Relaxed surfaces of TiB2O5 (Pbcn)

Miller indices refer to the conventional cell with roughly a = 6.6 Å, b = 9.6 Å, c = 5.3 Å. A slab's termination, or an adsorbate's site, needn't be the most stable one. Unless it was free, the lattice is the bulk crystal's, which may come from another functional.

A (010) slab (16 B, 40 O and 8 Ti atoms), relaxed in r2SCAN:
64
Lattice="5.2808 0 0 0 6.4074 0 0 0 33.2183" pbc="T T F"
O 2.474 1.891 7.276
O 0.167 4.517 7.276
O 3.961 0 7.367
Ti 1.32 3.204 7.945
B 3.185 0.963 7.995
B 4.736 5.444 7.995
O 0.34 2.323 9.152
O 2.3 4.084 9.152
O 3.121 0.976 9.382
O 4.801 5.432 9.382
B 0.641 2.206 10.488
B 1.999 4.201 10.488
Ti 3.961 0 10.672
O 1.32 3.204 11.138
O 0.254 1.086 11.162
O 2.386 5.321 11.162
O 2.935 1.074 12.251
O 4.986 5.333 12.251
O 3.961 3.204 12.363
Ti 1.32 0 12.645
B 3.39 2.128 13.009
B 4.532 4.279 13.009
O 0.615 1.083 13.93
O 2.025 5.324 13.93
O 3.258 2.116 14.371
O 4.663 4.291 14.371
B 0.754 1.071 15.289
B 1.886 5.337 15.289
Ti 3.961 3.204 15.659
O 1.32 0 15.938
O 0.305 2.138 16.034
O 2.335 4.269 16.034
O 2.946 2.138 17.184
O 4.975 4.269 17.184
O 3.961 0 17.28
Ti 1.32 3.204 17.56
B 3.395 1.071 17.93
B 4.527 5.337 17.93
O 0.617 2.116 18.847
O 2.023 4.291 18.847
O 3.255 1.083 19.289
O 4.666 5.324 19.289
B 0.749 2.128 20.209
B 1.891 4.279 20.209
Ti 3.961 0 20.573
O 1.32 3.204 20.855
O 0.294 1.074 20.967
O 2.346 5.333 20.967
O 2.895 1.086 22.057
O 3.961 3.204 22.08
O 5.027 5.321 22.057
Ti 1.32 0 22.547
B 3.282 2.206 22.73
B 4.639 4.201 22.73
O 0.48 0.976 23.837
O 2.16 5.432 23.837
O 2.98 2.323 24.066
O 4.941 4.084 24.066
B 0.545 0.963 25.224
B 2.095 5.444 25.224
Ti 3.961 3.204 25.273
O 1.32 0 25.852
O 5.114 1.891 25.943
O 2.807 4.517 25.943
